Relaxed structures: P-43m Cu3NbS4(110) on F-43m CdTe(110)

2 cells of Cu3NbS4(110) on 3 of CdTe(110), with [1-10] along [1-1-2]; the film is strained by +3.8% and +3.8% in the plane and −2.2% along its normal. The learned potential PET-MAD placed the film on the substrate, for up to three pairs of terminations. DFT then relaxed up to 6 Å on each side of the interface, with the rest of the substrate held and the rest of the film rigid, and the same atoms of each slab alone.

The interface (30 Cd, 30 Cu, 10 Nb, 40 S and 30 Te atoms), relaxed in r2SCAN+rVV10:
140
Lattice="4.6152 6.5269 0 -9.2304 6.5269 0 0 0 56" pbc="T T F"
Te -4.618 5.041 7.207
Te -0.002 5.041 7.207
Te -4.618 11.568 7.207
Cd -2.311 3.733 8.014
Cd 2.304 3.733 8.014
Cd -2.311 10.26 8.014
Cd -4.616 6.459 9.628
Cd -0.001 6.459 9.628
Cd -4.616 12.986 9.628
Te -6.926 8.105 9.756
Te -2.31 8.105 9.756
Te 2.305 8.106 9.756
Cd -2.308 3.264 12.018
Cd 2.308 3.264 12.018
Te -4.615 4.895 12.018
Te 0 4.895 12.018
Cd -2.308 9.79 12.018
Te -4.615 11.422 12.018
Cd 0 0 14.326
Te -2.308 1.632 14.326
Cd -4.615 6.527 14.326
Cd 0 6.527 14.326
Te -6.923 8.159 14.326
Te -2.308 8.159 14.326
Cd -2.308 3.264 16.633
Cd 2.308 3.264 16.633
Te -4.615 4.895 16.633
Te 0 4.895 16.633
Cd -2.308 9.79 16.633
Te -4.615 11.422 16.633
Cd 0 0 18.941
Te -2.308 1.632 18.941
Cd -4.615 6.527 18.941
Cd 0 6.527 18.941
Te -6.923 8.159 18.941
Te -2.308 8.159 18.941
Cd -2.308 3.264 21.248
Cd 2.308 3.263 21.248
Te -4.615 4.895 21.248
Te 0 4.895 21.248
Cd -2.308 9.79 21.248
Te -4.615 11.422 21.248
Cd 0 0 23.556
Te -2.308 1.632 23.556
Cd -4.615 6.527 23.556
Cd 0 6.527 23.556
Te -6.923 8.159 23.556
Te -2.308 8.159 23.556
Cd -2.391 3.376 25.788
Te 0.062 4.765 25.769
Te -4.753 4.856 25.812
Cd -2.418 9.686 25.94
Te -4.603 11.466 25.892
Cd -6.79 9.635 25.977
Cd 0.02 6.871 27.535
Cd 0.224 0.358 27.904
Te -2.296 1.744 28.052
Cd -4.874 6.443 28.113
Te -2.437 7.965 28.218
Te -6.776 8.42 28.472
S -4.651 4.221 29.8
Cu -1.994 9.64 29.99
Cu -3.385 2.401 30.243
S 4.331 6.195 30.316
Nb -1.107 1.23 31.795
S -0.973 3.562 31.793
Nb -5.615 4.717 31.885
S -3.094 10.226 31.877
S -5.941 6.956 32.029
S 1.218 7.369 32.036
Cu -8.086 6.033 32.078
Cu -3.05 3.071 32.604
S -0.085 0.594 33.803
Cu 0.049 2.954 33.753
S 2.268 3.906 33.804
Cu -4.618 6.347 33.81
Cu 2.36 6.344 33.839
S -2.325 7.156 33.816
Cu -2.104 9.519 33.822
S -4.587 4.013 33.885
S -1.022 3.929 35.671
Nb 1.161 4.69 35.669
Cu -1.139 6.324 35.678
S 1.152 7.003 35.674
S -5.638 7.192 35.671
Nb -3.454 7.953 35.669
Cu -5.754 9.587 35.678
S -3.463 10.266 35.674
S 2.267 3.904 37.538
S -2.348 7.168 37.538
S -0.039 0.642 37.571
Cu 0.043 3.038 37.556
S -4.655 3.906 37.571
Cu -4.572 6.301 37.556
Cu 2.353 6.294 37.554
Cu -2.262 9.557 37.554
Nb -1.146 1.426 39.436
Cu -3.447 3.06 39.444
S -1.155 3.74 39.441
Nb -5.761 4.69 39.436
Cu -8.062 6.324 39.444
S -5.771 7.003 39.441
S 1.285 7.192 39.437
S -3.33 10.456 39.437
S -0.041 0.641 41.304
Cu 0.046 3.03 41.321
S -4.656 3.904 41.304
S 2.268 3.906 41.338
Cu -4.57 6.294 41.321
Cu 2.351 6.301 41.323
S -2.347 7.169 41.338
Cu -2.264 9.565 41.323
S -1.022 3.929 43.204
Nb 1.161 4.69 43.203
Cu -1.139 6.324 43.211
S 1.152 7.003 43.207
S -5.638 7.192 43.204
Nb -3.454 7.953 43.203
Cu -5.754 9.587 43.211
S -3.463 10.266 43.207
Cu 2.433 6.296 45.043
Cu -2.182 9.559 45.043
S -0.021 0.686 45.114
Cu 0 3.066 45.112
S -4.637 3.949 45.114
S 2.275 3.906 45.067
Cu -4.615 6.329 45.112
S -2.341 7.17 45.067
Cu -3.475 2.982 46.916
Cu -8.09 6.246 46.916
S 1.259 7.138 46.86
S -3.356 10.401 46.86
Nb -1.126 1.408 47.017
S -1.226 3.685 46.979
Nb -5.741 4.672 47.017
S -5.842 6.948 46.979
Cu 2.456 6.025 48.363
Cu -2.159 9.289 48.363
S -0.132 0.252 48.801
S -4.748 3.515 48.801

The strained slab of P-43m Cu3NbS4(110) alone (30 Cu, 10 Nb and 40 S atoms), relaxed in r2SCAN+rVV10:
80
Lattice="4.6152 6.5269 0 -9.2304 6.5269 0 0 0 32" pbc="T T F"
S -4.909 3.58 6.565
S 0.232 0.568 6.764
Cu -2.343 9.517 7.026
Cu 0.785 8.915 8.04
Nb -1.056 1.33 8.414
S -1.04 3.692 8.448
S 1.44 6.872 8.393
Nb -5.682 4.659 8.527
S -5.696 6.939 8.516
Cu -7.929 6.369 8.646
S -3.336 10.522 8.697
Cu -2.753 3.749 9.758
S -0.043 0.65 10.418
Cu 0.011 3.006 10.391
Cu -4.612 6.325 10.427
Cu 2.378 6.304 10.418
S -2.343 7.174 10.443
S 2.259 3.896 10.46
Cu -2.258 9.556 10.456
S -4.732 3.994 10.597
S -1.044 3.934 12.307
Nb 1.14 4.695 12.305
Cu -1.161 6.329 12.314
S 1.131 7.008 12.31
S -5.659 7.197 12.307
Nb -3.475 7.958 12.305
Cu -5.776 9.592 12.314
S -3.484 10.271 12.31
S -0.061 0.647 14.207
Cu 0.022 3.042 14.192
S -4.676 3.91 14.207
S 2.245 3.909 14.174
Cu -4.593 6.306 14.192
Cu 2.332 6.299 14.191
S -2.37 7.172 14.174
Cu -2.284 9.562 14.191
Nb -1.168 1.431 16.072
Cu -3.468 3.065 16.08
S -1.177 3.744 16.077
Nb -5.783 4.695 16.072
Cu -8.083 6.329 16.08
S -5.792 7.008 16.077
S 1.264 7.197 16.073
S -3.352 10.461 16.073
S -0.062 0.646 17.94
S -4.677 3.909 17.94
Cu 0.024 3.035 17.957
S 2.247 3.91 17.974
Cu -4.591 6.299 17.957
Cu 2.329 6.306 17.959
S -2.369 7.174 17.974
Cu -2.286 9.569 17.959
S -1.044 3.934 19.84
Nb 1.14 4.695 19.839
Cu -1.161 6.329 19.847
S 1.131 7.008 19.843
S -5.659 7.197 19.84
Nb -3.475 7.958 19.839
Cu -5.776 9.592 19.847
S -3.484 10.271 19.843
Cu -0.021 3.07 21.748
S 2.253 3.911 21.703
Cu -4.636 6.334 21.748
Cu 2.411 6.301 21.68
S -2.362 7.174 21.703
Cu -2.204 9.564 21.68
S -0.043 0.69 21.75
S -4.658 3.954 21.75
S 1.238 7.142 23.496
S -3.377 10.406 23.496
Cu -3.497 2.987 23.552
S -1.248 3.689 23.615
Cu -8.112 6.25 23.552
S -5.863 6.953 23.615
Nb -1.147 1.413 23.654
Nb -5.763 4.677 23.654
Cu 2.434 6.03 24.999
Cu -2.181 9.294 24.999
S -0.154 0.257 25.437
S -4.769 3.52 25.437
